Relaxed surfaces of Sb2Ti (I4/mcm)

Miller indices refer to the conventional cell with roughly a = 6.7 Å, c = 5.8 Å. A slab's termination, or an adsorbate's site, needn't be the most stable one. Unless it was free, the lattice is the bulk crystal's, which may come from another functional.

A (112) slab (16 Sb and 8 Ti atoms), relaxed in RPBE:
24
Lattice="5.6159 0 0 0 9.5839 0 0 0 23.7191" pbc="T T F"
Sb 1.238 2.396 7.348
Sb 5.034 5.703 7.939
Sb 5.034 8.673 7.939
Ti 2.335 4.846 8.225
Ti 2.335 9.53 8.225
Sb 3.963 2.396 8.7
Sb 2.316 7.188 9.847
Ti 3.856 0.035 10.608
Sb 1.041 0.933 10.634
Sb 1.041 3.859 10.634
Ti 3.856 4.757 10.608
Sb 5.388 7.188 11.324
Sb 3.774 2.396 12.395
Ti 5.306 4.827 13.111
Sb 2.506 5.725 13.085
Sb 2.506 8.651 13.085
Ti 5.306 9.549 13.111
Sb 1.231 2.396 13.872
Sb 5.2 7.188 15.019
Ti 1.212 0.054 15.494
Ti 1.212 4.738 15.494
Sb 4.128 0.911 15.78
Sb 4.128 3.881 15.78
Sb 2.309 7.188 16.371

A (112) slab with H added as an adsorbate (1 H, 32 Sb and 16 Ti atoms), relaxed in RPBE with the first 24 atoms held:
49
Lattice="5.6159 9.5839 0 -5.6159 9.5839 0 0 0 23.7191" pbc="T T F"
Sb 1.238 2.396 6.098
Sb 1.238 11.98 6.098
Sb -0.582 5.703 6.689
Sb -0.582 8.673 6.689
Sb 5.034 8.673 6.689
Sb -0.582 15.286 6.689
Ti 2.335 4.846 6.975
Ti -3.281 9.53 6.975
Ti 2.335 9.53 6.975
Ti 2.335 14.43 6.975
Sb -1.653 11.98 7.45
Sb 3.963 11.98 7.45
Sb -3.3 7.188 8.597
Sb 2.316 7.188 8.597
Sb 1.041 3.859 9.384
Ti -1.76 4.757 9.358
Ti -1.76 9.619 9.358
Ti 3.856 9.619 9.358
Sb -4.575 10.517 9.384
Sb 1.041 10.517 9.384
Sb 1.041 13.443 9.384
Ti -1.76 14.341 9.358
Sb -0.228 7.188 10.074
Sb -0.228 16.772 10.074
Sb -1.833 11.982 11.135
Sb 3.785 11.972 11.148
Sb -3.106 5.727 11.829
Sb 2.518 5.729 11.831
Sb -3.113 8.646 11.826
Sb 2.496 8.651 11.826
Ti -0.298 4.839 11.874
Ti -0.319 9.547 11.874
Ti 5.311 9.563 11.879
Ti -0.297 14.406 11.865
Sb 1.268 2.413 12.631
Sb 1.236 11.963 12.648
Sb -0.391 7.187 13.791
Sb -0.407 16.77 13.764
Ti 1.258 4.753 14.249
Ti 1.238 14.34 14.242
Ti 1.193 9.62 14.255
Ti -4.333 9.655 14.272
Sb 4.048 10.589 14.324
Sb -1.455 13.473 14.548
Sb -1.441 3.953 14.58
Sb -1.482 10.497 14.55
Sb -3.29 7.207 15.127
Sb 2.368 7.199 15.125
H -0.153 0.383 15.539

A (112) slab with H added as an adsorbate (1 H, 32 Sb and 16 Ti atoms), relaxed in RPBE with the first 24 atoms held:
49
Lattice="5.6159 9.5839 0 -5.6159 9.5839 0 0 0 23.7191" pbc="T T F"
Sb 1.238 2.396 6.098
Sb 1.238 11.98 6.098
Sb -0.582 5.703 6.689
Sb -0.582 8.673 6.689
Sb 5.034 8.673 6.689
Sb -0.582 15.286 6.689
Ti 2.335 4.846 6.975
Ti -3.281 9.53 6.975
Ti 2.335 9.53 6.975
Ti 2.335 14.43 6.975
Sb -1.653 11.98 7.45
Sb 3.963 11.98 7.45
Sb -3.3 7.188 8.597
Sb 2.316 7.188 8.597
Sb 1.041 3.859 9.384
Ti -1.76 4.757 9.358
Ti -1.76 9.619 9.358
Ti 3.856 9.619 9.358
Sb -4.575 10.517 9.384
Sb 1.041 10.517 9.384
Sb 1.041 13.443 9.384
Ti -1.76 14.341 9.358
Sb -0.228 7.188 10.074
Sb -0.228 16.772 10.074
Sb -1.836 11.975 11.139
Sb 3.773 11.976 11.159
Sb -3.121 5.73 11.839
Sb 2.503 8.648 11.849
Sb -3.116 8.666 11.847
Ti -0.306 9.543 11.849
Ti 5.3 9.55 11.844
Ti -0.316 4.827 11.857
Sb 2.502 5.712 11.852
Ti -0.313 14.409 11.856
Sb 1.213 2.387 12.596
Sb 1.214 11.963 12.633
Sb -0.428 7.169 13.768
Sb -0.416 16.772 13.785
Ti 1.183 14.323 14.248
Ti 1.178 4.696 14.252
Ti 1.15 9.607 14.253
Ti -4.427 9.667 14.329
Sb 4.005 10.505 14.424
Sb -1.559 3.873 14.498
Sb -1.537 10.491 14.499
Sb -1.521 13.454 14.502
Sb -3.319 7.164 15.142
Sb 2.293 7.16 15.113
H -4.633 11.024 15.437
